Relaxed structures: P21/m ZrSe3(101) on F-43m CdS(100)

3 cells of ZrSe3(101) on 8 of CdS(100), with [10-1] along [001]; the film is strained by +3.9% and +1.4% in the plane and −1.6% along its normal. The learned potential PET-MAD placed the film on the substrate, for up to three pairs of terminations. DFT then relaxed up to 6 Å on each side of the interface, with the rest of the substrate held and the rest of the film rigid, and the same atoms of each slab alone.

The interface (64 Cd, 64 S, 90 Se and 30 Zr atoms), relaxed in r2SCAN+rVV10:
248
Lattice="8.2902 8.2902 0 -8.2902 8.2902 0 0 0 57.6" pbc="T T F"
Cd 0.002 8.282 6.585
Cd -4.143 12.427 6.585
Cd 4.147 12.427 6.585
Cd 0.002 16.572 6.585
S -1.817 4.143 6.786
S 1.823 4.144 6.79
S -5.963 8.288 6.786
S -2.323 8.289 6.79
S 2.328 8.288 6.786
S 5.968 8.289 6.79
S -1.817 12.433 6.786
S 1.823 12.434 6.79
Cd -2.072 2.071 8.28
Cd -6.217 6.216 8.28
Cd -2.072 6.214 8.277
Cd 2.074 6.216 8.28
Cd -6.217 10.359 8.277
Cd -2.072 10.361 8.28
Cd 2.073 10.359 8.277
Cd -2.072 14.504 8.277
S 0.001 2.061 9.762
S -4.144 6.206 9.762
S 0 6.23 9.762
S 4.146 6.206 9.762
S -4.145 10.375 9.762
S 0.001 10.351 9.762
S 4.145 10.375 9.762
S 0 14.52 9.762
Cd 0 0 11.212
Cd -4.145 4.145 11.212
Cd 0 4.145 11.212
Cd 4.145 4.145 11.212
Cd -4.145 8.29 11.212
Cd 0 8.29 11.212
Cd 4.145 8.29 11.212
Cd 0 12.435 11.212
S -2.072 4.145 12.677
S 2.072 4.145 12.677
S -6.218 8.29 12.677
S -2.072 8.29 12.677
S 2.072 8.29 12.677
S 6.218 8.29 12.677
S -2.073 12.435 12.677
S 2.073 12.435 12.677
Cd -2.072 2.072 14.143
Cd 2.072 2.072 14.143
Cd -6.218 6.218 14.143
Cd -2.072 6.218 14.143
Cd 2.073 6.218 14.143
Cd 6.218 6.218 14.143
Cd -2.072 10.363 14.143
Cd 2.072 10.363 14.143
S 0 2.072 15.608
S -4.145 6.218 15.608
S 0 6.218 15.608
S 4.145 6.218 15.608
S -4.145 10.363 15.608
S 0 10.363 15.608
S 4.145 10.363 15.608
S 0 14.508 15.608
Cd 0 0 17.074
Cd -4.145 4.145 17.074
Cd 0 4.145 17.074
Cd 4.145 4.145 17.074
Cd -4.145 8.29 17.074
Cd 0 8.29 17.074
Cd 4.145 8.29 17.074
Cd 0 12.435 17.074
S -2.072 4.145 18.539
S 2.072 4.145 18.539
S -6.218 8.29 18.539
S -2.072 8.29 18.539
S 2.072 8.29 18.539
S 6.218 8.29 18.539
S -2.073 12.435 18.539
S 2.073 12.435 18.539
Cd -2.072 2.072 20.005
Cd 2.072 2.072 20.005
Cd -6.218 6.218 20.005
Cd -2.072 6.218 20.005
Cd 2.073 6.218 20.005
Cd 6.218 6.218 20.005
Cd -2.072 10.363 20.005
Cd 2.072 10.363 20.005
S 0 2.072 21.47
S -4.145 6.218 21.47
S 0 6.218 21.47
S 4.145 6.218 21.47
S -4.145 10.363 21.47
S 0 10.363 21.47
S 4.145 10.363 21.47
S 0 14.508 21.47
Cd 0 0 22.936
Cd -4.145 4.145 22.936
Cd 0 4.145 22.936
Cd 4.145 4.145 22.936
Cd -4.145 8.29 22.936
Cd 0 8.29 22.936
Cd 4.145 8.29 22.936
Cd 0 12.435 22.936
S 2.057 4.137 24.375
S -2.071 4.153 24.426
S -2.086 8.211 24.403
S -6.21 8.258 24.394
S 2.094 8.3 24.387
S 6.204 8.315 24.404
S -2.05 12.485 24.394
S 2.069 12.498 24.409
Cd 2.028 2.054 25.825
Cd 2.071 6.208 25.828
Cd -2.073 10.34 25.757
Cd 2.174 10.403 25.81
Cd -6.224 6.251 25.948
Cd 6.241 6.268 25.894
Cd 6.197 10.382 25.905
Cd -2.113 6.181 25.973
S 0.052 10.066 27.187
S -4.137 10.714 27.218
S -0.017 1.711 27.33
S 4.14 6.022 27.326
S 0.044 6.354 27.373
S -4.189 6.057 27.486
S 4.142 10.649 27.475
S -0.008 14.703 27.495
Cd -0.022 12.366 27.584
Cd 4.03 8.32 27.74
Cd -4.206 8.413 27.825
Cd 0.152 4.03 27.881
Se 1.596 7.013 30.092
Se -3.862 12.377 30.145
Se -1.269 9.598 30.206
Se -1.852 6.207 30.436
Se 0.954 3.513 30.494
Se -4.619 8.982 30.516
Se 6.8 9.387 31.112
Se 1.237 14.853 31.168
Se 4.02 12.047 31.262
Zr -4.255 6.524 31.621
Zr -7.049 9.322 31.621
Zr -1.507 3.862 31.656
Zr 2.614 5.155 32.012
Zr -0.192 7.88 32.043
Se -0.153 10.677 31.963
Se -2.936 13.444 32.035
Se 2.593 7.895 32.057
Zr -2.948 10.657 32.08
Se 0.109 5.396 33.244
Se -2.688 8.136 33.248
Se -5.466 10.928 33.232
Se -0.843 1.711 33.305
Se -6.344 7.251 33.319
Se -3.567 4.521 33.386
Se 3.89 9.165 34.543
Se -1.635 14.686 34.546
Se 1.119 11.918 34.551
Se 3.133 5.672 34.822
Se 0.363 8.44 34.824
Se -2.394 11.199 34.831
Se 0.615 3.109 35.933
Se -2.149 5.872 35.933
Se -4.912 8.636 35.933
Zr 0.611 5.925 35.954
Zr -2.152 8.689 35.954
Zr -4.916 11.452 35.954
Zr 4.843 7.366 36.426
Zr 2.079 10.13 36.426
Se 4.839 10.184 36.437
Zr -0.684 12.893 36.426
Se 2.075 12.948 36.437
Se -0.688 15.711 36.437
Se 2.322 7.617 37.556
Se -0.441 10.38 37.556
Se -3.204 13.143 37.556
Se 1.535 4.129 37.84
Se -1.229 6.892 37.84
Se -3.992 9.655 37.84
Se -2.152 3.101 38.904
Se -4.916 5.865 38.904
Se -7.679 8.628 38.904
Se 5.362 7.908 39.187
Se 2.599 10.672 39.187
Se -0.165 13.435 39.187
Se 2.847 5.341 40.295
Se 0.084 8.105 40.295
Zr 2.844 8.158 40.316
Se -2.679 10.868 40.295
Zr 0.08 10.921 40.316
Zr -2.683 13.685 40.316
Zr -1.215 1.309 40.788
Zr -3.978 4.072 40.788
Se -1.219 4.127 40.798
Zr -6.742 6.836 40.788
Se -3.982 6.89 40.798
Se -6.746 9.653 40.798
Se 4.555 9.849 41.918
Se 1.792 12.613 41.918
Se -0.972 15.376 41.918
Se 3.767 6.361 42.202
Se 1.004 9.125 42.202
Se -1.76 11.888 42.202
Se 0.08 5.334 43.266
Se -2.683 8.097 43.266
Se -5.447 10.861 43.266
Se -0.695 1.851 43.548
Se -3.459 4.614 43.548
Se -6.222 7.378 43.548
Se 5.08 7.574 44.657
Se 2.317 10.337 44.657
Zr 5.076 10.39 44.678
Se -0.447 13.101 44.657
Zr 2.313 13.154 44.678
Zr -0.45 15.917 44.678
Zr 1.018 3.541 45.15
Zr -1.746 6.305 45.15
Zr -4.509 9.068 45.15
Se 1.014 6.359 45.16
Se -1.75 9.123 45.16
Se -4.513 11.886 45.16
Se -1.498 3.797 46.291
Se -4.261 6.561 46.291
Se -7.025 9.324 46.291
Se 6.021 8.587 46.548
Se 3.258 11.35 46.548
Se 0.494 14.114 46.548
Se 2.397 7.691 47.653
Se -0.366 10.454 47.653
Se -3.13 13.217 47.653
Se 1.544 4.081 47.869
Se -1.219 6.845 47.869
Se -3.983 9.608 47.869
Se -0.934 1.593 49.144
Se -3.697 4.356 49.144
Zr -0.917 4.383 49.105
Se -6.461 7.12 49.144
Zr -3.681 7.147 49.105
Zr -6.444 9.91 49.105
Zr 3.135 5.671 49.413
Zr 0.372 8.434 49.413
Zr -2.392 11.198 49.413
Se 3.172 8.476 49.725
Se 0.409 11.24 49.725
Se -2.355 14.003 49.725
Se 0.784 6.079 50.672
Se -1.979 8.842 50.672
Se -4.743 11.605 50.672
Se 0.081 2.62 50.989
Se -2.682 5.383 50.989
Se -5.446 8.147 50.989

The strained slab of P21/m ZrSe3(101) alone (90 Se and 30 Zr atoms), relaxed in r2SCAN+rVV10:
120
Lattice="8.2902 8.2902 0 -8.2902 8.2902 0 0 0 34.56" pbc="T T F"
Se 1.518 6.82 6.86
Se -1.245 9.584 6.86
Se -4.009 12.347 6.86
Se 0.852 3.399 7.173
Se -1.912 6.162 7.173
Se -4.675 8.925 7.173
Se 6.746 9.286 8.098
Se 3.983 12.049 8.097
Se 1.219 14.812 8.097
Zr -1.509 3.798 8.425
Zr -4.272 6.561 8.425
Zr -7.036 9.325 8.425
Zr 2.535 5.079 8.749
Zr -0.228 7.843 8.749
Se 2.553 7.866 8.688
Zr -2.992 10.606 8.749
Se -0.211 10.629 8.688
Se -2.974 13.392 8.688
Se 0.076 5.382 9.987
Se -2.687 8.146 9.987
Se -5.45 10.909 9.987
Se -0.785 1.768 10.184
Se -3.549 4.532 10.183
Se -6.312 7.295 10.184
Se 3.889 9.159 11.28
Se 1.125 11.923 11.28
Se -1.638 14.686 11.28
Se 3.13 5.672 11.54
Se 0.366 8.435 11.54
Se -2.397 11.198 11.54
Se 0.618 3.112 12.664
Se -2.145 5.875 12.664
Zr 0.615 5.928 12.686
Se -4.908 8.638 12.664
Zr -2.148 8.691 12.686
Zr -4.912 11.455 12.686
Zr 4.846 7.369 13.157
Zr 2.083 10.133 13.157
Se 4.842 10.187 13.168
Zr -0.68 12.896 13.157
Se 2.079 12.95 13.168
Se -0.684 15.714 13.168
Se 2.326 7.619 14.287
Se -0.437 10.383 14.287
Se -3.201 13.146 14.287
Se 1.538 4.131 14.571
Se -1.225 6.895 14.571
Se -3.988 9.658 14.571
Se -2.149 3.104 15.635
Se -4.912 5.867 15.635
Se -7.675 8.631 15.635
Se 5.366 7.911 15.918
Se 2.603 10.675 15.918
Se -0.161 13.438 15.918
Se 2.851 5.344 17.026
Se 0.088 8.108 17.026
Zr 2.848 8.161 17.048
Se -2.676 10.871 17.026
Zr 0.084 10.924 17.048
Zr -2.679 13.687 17.048
Zr -1.211 1.312 17.519
Zr -3.975 4.075 17.519
Se -1.215 4.13 17.53
Zr -6.738 6.838 17.519
Se -3.979 6.893 17.53
Se -6.742 9.656 17.53
Se 4.559 9.852 18.649
Se 1.795 12.615 18.649
Se -0.968 15.379 18.649
Se 3.771 6.364 18.933
Se 1.008 9.127 18.933
Se -1.756 11.891 18.933
Se 0.084 5.337 19.997
Se -2.679 8.1 19.997
Se -5.443 10.864 19.997
Se -0.692 1.854 20.28
Se -3.455 4.617 20.28
Se -6.218 7.38 20.28
Se 5.084 7.577 21.388
Se 2.32 10.34 21.388
Zr 5.08 10.393 21.41
Se -0.443 13.104 21.388
Zr 2.317 13.156 21.41
Zr -0.447 15.92 21.41
Zr 1.021 3.544 21.881
Zr -1.742 6.308 21.881
Se 1.017 6.362 21.892
Zr -4.505 9.071 21.881
Se -1.746 9.125 21.892
Se -4.51 11.889 21.892
Se -1.494 3.8 23.022
Se -4.258 6.563 23.022
Se -7.021 9.327 23.022
Se 6.025 8.59 23.279
Se 3.261 11.353 23.279
Se 0.498 14.116 23.279
Se 2.401 7.693 24.385
Se -0.363 10.457 24.385
Se -3.126 13.22 24.385
Se 1.548 4.084 24.6
Se -1.216 6.847 24.6
Se -3.979 9.611 24.6
Zr -0.914 4.386 25.837
Zr -3.677 7.15 25.837
Zr -6.44 9.913 25.837
Se -0.93 1.595 25.875
Se -3.694 4.359 25.875
Se -6.457 7.122 25.875
Zr 3.139 5.674 26.145
Zr 0.376 8.437 26.145
Zr -2.388 11.201 26.145
Se 3.176 8.479 26.457
Se 0.412 11.243 26.457
Se -2.351 14.006 26.457
Se 0.788 6.081 27.404
Se -1.976 8.845 27.404
Se -4.739 11.608 27.404
Se 0.085 2.623 27.72
Se -2.678 5.386 27.72
Se -5.442 8.149 27.72

The interface (64 Cd, 64 S, 90 Se and 30 Zr atoms), relaxed in r2SCAN+rVV10:
248
Lattice="8.2902 8.2902 0 -8.2902 8.2902 0 0 0 64" pbc="T T F"
Cd 0.002 8.282 7.669
Cd -4.143 12.427 7.669
Cd 4.147 12.427 7.669
Cd 0.002 16.572 7.669
S -1.817 4.143 7.87
S 1.823 4.144 7.873
S -5.963 8.288 7.87
S -2.323 8.289 7.873
S 2.328 8.288 7.87
S 5.968 8.289 7.873
S -1.817 12.433 7.87
S 1.823 12.434 7.873
Cd -2.072 2.071 9.363
Cd -6.217 6.216 9.363
Cd -2.072 6.214 9.361
Cd 2.074 6.216 9.363
Cd -6.217 10.359 9.361
Cd -2.072 10.361 9.363
Cd 2.073 10.359 9.361
Cd -2.072 14.504 9.361
S 0.001 2.061 10.846
S -4.144 6.206 10.846
S 0 6.23 10.845
S 4.146 6.206 10.846
S -4.145 10.375 10.845
S 0.001 10.351 10.846
S 4.145 10.375 10.845
S 0 14.52 10.845
Cd 0 0 12.296
Cd -4.145 4.145 12.296
Cd 0 4.145 12.296
Cd 4.145 4.145 12.296
Cd -4.145 8.29 12.296
Cd 0 8.29 12.296
Cd 4.145 8.29 12.296
Cd 0 12.435 12.296
S -2.072 4.145 13.761
S 2.072 4.145 13.761
S -6.218 8.29 13.761
S -2.072 8.29 13.761
S 2.072 8.29 13.761
S 6.218 8.29 13.761
S -2.073 12.435 13.761
S 2.073 12.435 13.761
Cd -2.072 2.072 15.227
Cd 2.072 2.072 15.227
Cd -6.218 6.218 15.227
Cd -2.072 6.218 15.227
Cd 2.073 6.218 15.227
Cd 6.218 6.218 15.227
Cd -2.072 10.363 15.227
Cd 2.072 10.363 15.227
S 0 2.072 16.692
S -4.145 6.218 16.692
S 0 6.218 16.692
S 4.145 6.218 16.692
S -4.145 10.363 16.692
S 0 10.363 16.692
S 4.145 10.363 16.692
S 0 14.508 16.692
Cd 0 0 18.158
Cd -4.145 4.145 18.158
Cd 0 4.145 18.158
Cd 4.145 4.145 18.158
Cd -4.145 8.29 18.158
Cd 0 8.29 18.158
Cd 4.145 8.29 18.158
Cd 0 12.435 18.158
S -2.072 4.145 19.623
S 2.072 4.145 19.623
S -6.218 8.29 19.623
S -2.072 8.29 19.623
S 2.072 8.29 19.623
S 6.218 8.29 19.623
S -2.073 12.435 19.623
S 2.073 12.435 19.623
Cd -2.072 2.072 21.089
Cd 2.072 2.072 21.089
Cd -6.218 6.218 21.089
Cd -2.072 6.218 21.089
Cd 2.073 6.218 21.089
Cd 6.218 6.218 21.089
Cd -2.072 10.363 21.089
Cd 2.072 10.363 21.089
S 0 2.072 22.554
S -4.145 6.218 22.554
S 0 6.218 22.554
S 4.145 6.218 22.554
S -4.145 10.363 22.554
S 0 10.363 22.554
S 4.145 10.363 22.554
S 0 14.508 22.554
Cd 0 0 24.02
Cd -4.145 4.145 24.02
Cd 0 4.145 24.02
Cd 4.145 4.145 24.02
Cd -4.145 8.29 24.02
Cd 0 8.29 24.02
Cd 4.145 8.29 24.02
Cd 0 12.435 24.02
S 2.061 4.141 25.48
S -2.062 4.178 25.472
S -6.207 8.282 25.468
S -2.081 8.291 25.477
S 2.087 8.275 25.491
S 6.199 8.273 25.477
S -2.057 12.433 25.493
S 2.056 12.419 25.483
Cd -6.192 10.351 26.939
Cd 6.15 10.382 26.893
Cd 2.068 14.506 26.934
Cd -2.046 6.244 26.977
Cd 2.08 6.199 26.972
Cd -2.1 10.345 26.966
Cd 2.048 10.349 26.961
Cd -2.065 14.505 26.971
S -0.053 1.758 28.338
S -4.149 5.968 28.407
S 4.158 5.975 28.48
S 0.02 6.425 28.487
S -0.017 10.096 28.471
S -4.158 10.619 28.46
S 4.131 10.626 28.469
S 0.022 14.748 28.486
Cd 0.005 4.092 28.73
Cd 4.145 8.299 28.677
Cd -0.002 12.42 28.679
Cd -4.234 8.293 28.86
Se 0.309 2.782 31.434
Se -2.588 5.478 31.411
Se -5.556 8.01 31.45
Se -4.215 9.342 32.869
Se -1.384 6.636 33.077
Se 1.373 3.9 33.222
Zr -1.373 3.907 33.431
Zr -4.147 6.59 33.449
Zr -6.952 9.418 33.478
Se -1.17 1.362 34.364
Se -3.905 4.099 34.395
Se -6.668 6.894 34.431
Se 2.727 5.202 35.68
Se -0.064 7.94 35.674
Se -2.856 10.676 35.664
Se -0.773 4.504 36.025
Se -3.532 7.266 36.013
Se -6.282 10.021 36.027
Zr -0.547 1.965 37.095
Zr -3.315 4.725 37.102
Zr -6.079 7.482 37.109
Se 4.982 10.234 37.078
Se 2.212 12.99 37.085
Se -0.555 15.767 37.08
Se 0.95 8.971 37.522
Se -1.81 11.735 37.479
Zr 0.933 6.18 37.575
Se 3.711 6.208 37.558
Zr -1.833 8.94 37.569
Zr -4.593 11.708 37.574
Se 1.187 3.662 38.7
Se -1.576 6.425 38.7
Se -4.34 9.189 38.7
Se -2.364 2.937 38.984
Se -5.127 5.7 38.984
Se -7.891 8.464 38.984
Se 5.003 7.437 40.048
Se 2.239 10.2 40.048
Se -0.524 12.963 40.048
Se 1.464 6.717 40.331
Se -1.3 9.48 40.331
Se -4.063 12.244 40.331
Se -1.051 4.15 41.439
Se -3.815 6.913 41.439
Se -6.578 9.677 41.439
Zr 1.709 4.203 41.46
Zr -1.055 6.966 41.46
Zr -3.818 9.73 41.46
Zr 3.177 8.407 41.932
Se 5.936 8.462 41.943
Zr 0.413 11.171 41.932
Se 3.172 11.225 41.943
Zr -2.35 13.934 41.932
Se 0.409 13.989 41.943
Se 3.42 5.894 43.062
Se 0.656 8.658 43.062
Se -2.107 11.421 43.062
Se -0.131 5.17 43.346
Se -2.895 7.933 43.346
Se -5.658 10.696 43.346
Se -1.055 1.379 44.41
Se -3.818 4.143 44.41
Se -6.582 6.906 44.41
Se 3.696 8.95 44.693
Se 0.933 11.713 44.693
Se -1.831 14.476 44.693
Se 1.181 6.383 45.801
Zr 3.941 6.436 45.822
Se -1.582 9.146 45.801
Zr 1.178 9.199 45.822
Se -4.345 11.909 45.801
Zr -1.586 11.962 45.822
Se -0.122 2.404 46.305
Se -2.885 5.168 46.305
Se -5.648 7.931 46.305
Zr 5.409 10.64 46.294
Zr 2.646 13.403 46.294
Zr -0.117 16.167 46.294
Se 5.652 8.127 47.424
Se 2.889 10.89 47.424
Se 0.126 13.654 47.424
Se 2.101 7.402 47.708
Se -0.662 10.166 47.708
Se -3.425 12.929 47.708
Se 1.178 3.612 48.772
Se -1.586 6.375 48.772
Se -4.349 9.139 48.772
Se -2.361 2.892 49.055
Se -5.125 5.655 49.055
Se -7.888 8.419 49.055
Se 3.403 8.634 50.241
Zr 6.181 8.67 50.187
Se 0.64 11.398 50.241
Zr 3.417 11.433 50.187
Se -2.123 14.161 50.241
Zr 0.654 14.197 50.187
Zr -0.618 4.603 50.648
Se 2.143 4.62 50.649
Zr -3.382 7.367 50.648
Se -0.62 7.383 50.649
Zr -6.145 10.13 50.648
Se -3.384 10.146 50.649
Se -0.397 2.068 51.736
Se -3.16 4.832 51.736
Se -5.924 7.595 51.736
Se 4.406 9.667 52.084
Se 1.643 12.43 52.084
Se -1.12 15.194 52.084
Se -0.025 5.199 53.359
Se -2.788 7.962 53.359
Se -5.552 10.726 53.359
Zr 0.218 2.689 54.319
Zr -2.545 5.452 54.319
Zr -5.308 8.215 54.319
Se -2.534 2.691 54.725
Se -5.297 5.454 54.725
Se -8.06 8.218 54.725
Se -1.315 3.912 56.324
Se -4.078 6.675 56.324
Se -6.841 9.439 56.324

The strained slab of P21/m ZrSe3(101) alone (90 Se and 30 Zr atoms), relaxed in r2SCAN+rVV10:
120
Lattice="8.2902 8.2902 0 -8.2902 8.2902 0 0 0 38.4" pbc="T T F"
Se 0.125 2.627 6.756
Se -2.638 5.391 6.756
Se -5.402 8.154 6.756
Se 1.349 3.853 8.343
Se -1.414 6.617 8.343
Se -4.178 9.38 8.342
Zr -1.406 3.859 8.772
Zr -4.17 6.623 8.772
Zr -6.933 9.386 8.772
Se -1.156 1.348 9.734
Se -3.92 4.112 9.734
Se -6.683 6.875 9.735
Se 2.687 5.166 10.994
Se -0.076 7.929 10.994
Se -2.84 10.693 10.994
Se -0.766 4.5 11.339
Se -3.53 7.263 11.339
Se -6.293 10.026 11.339
Zr -0.55 1.961 12.428
Zr -3.313 4.725 12.427
Zr -6.076 7.488 12.428
Se 4.976 10.233 12.412
Se 2.213 12.996 12.412
Se -0.55 15.76 12.412
Se 3.716 6.21 12.825
Se 0.953 8.974 12.826
Se -1.81 11.737 12.825
Zr 0.932 6.18 12.895
Zr -1.831 8.943 12.895
Zr -4.595 11.707 12.895
Se 1.192 3.667 14.024
Se -1.572 6.431 14.024
Se -4.335 9.194 14.024
Se -2.36 2.943 14.308
Se -5.123 5.706 14.308
Se -7.886 8.469 14.308
Se 5.007 7.442 15.372
Se 2.244 10.206 15.372
Se -0.52 12.969 15.372
Se 1.468 6.723 15.655
Se -1.295 9.486 15.655
Se -4.059 12.249 15.655
Se -1.047 4.155 16.763
Zr 1.713 4.208 16.785
Se -3.81 6.919 16.763
Zr -1.05 6.972 16.785
Se -6.574 9.682 16.763
Zr -3.814 9.735 16.785
Zr 3.181 8.413 17.256
Se 5.94 8.468 17.267
Zr 0.418 11.176 17.256
Se 3.177 11.231 17.267
Zr -2.346 13.94 17.256
Se 0.414 13.994 17.267
Se 3.424 5.9 18.386
Se 0.661 8.663 18.386
Se -2.103 11.427 18.386
Se -0.127 5.175 18.67
Se -2.89 7.939 18.67
Se -5.654 10.702 18.67
Se -1.051 1.385 19.734
Se -3.814 4.148 19.734
Se -6.577 6.912 19.734
Se 3.701 8.955 20.017
Se 0.937 11.719 20.017
Se -1.826 14.482 20.017
Se 1.186 6.388 21.125
Zr 3.946 6.441 21.146
Se -1.578 9.152 21.125
Zr 1.182 9.204 21.146
Se -4.341 11.915 21.125
Zr -1.581 11.968 21.146
Se -0.117 2.41 21.629
Se -2.881 5.173 21.629
Se -5.644 7.937 21.629
Zr 5.414 10.646 21.618
Zr 2.65 13.409 21.618
Zr -0.113 16.172 21.618
Se 5.657 8.133 22.748
Se 2.893 10.896 22.748
Se 0.13 13.659 22.748
Se 2.106 7.408 23.032
Se -0.658 10.171 23.032
Se -3.421 12.935 23.032
Se 1.182 3.617 24.096
Se -1.581 6.381 24.096
Se -4.345 9.144 24.096
Se -2.357 2.897 24.379
Se -5.12 5.661 24.379
Se -7.884 8.424 24.379
Zr 6.185 8.675 25.512
Zr 3.422 11.439 25.512
Zr 0.658 14.202 25.512
Se 3.408 8.64 25.565
Se 0.644 11.403 25.565
Se -2.119 14.167 25.565
Zr -0.614 4.609 25.972
Se 2.147 4.625 25.974
Zr -3.378 7.372 25.972
Se -0.616 7.389 25.974
Zr -6.141 10.136 25.972
Se -3.379 10.152 25.974
Se -0.393 2.074 27.06
Se -3.156 4.837 27.06
Se -5.919 7.601 27.06
Se 4.411 9.672 27.409
Se 1.647 12.436 27.409
Se -1.116 15.199 27.409
Se -0.021 5.205 28.683
Se -2.784 7.968 28.683
Se -5.547 10.731 28.683
Zr 0.223 2.694 29.643
Zr -2.541 5.458 29.643
Zr -5.304 8.221 29.643
Se -2.529 2.697 30.049
Se -5.293 5.46 30.049
Se -8.056 8.223 30.049
Se -1.31 3.917 31.648
Se -4.074 6.681 31.648
Se -6.837 9.444 31.648
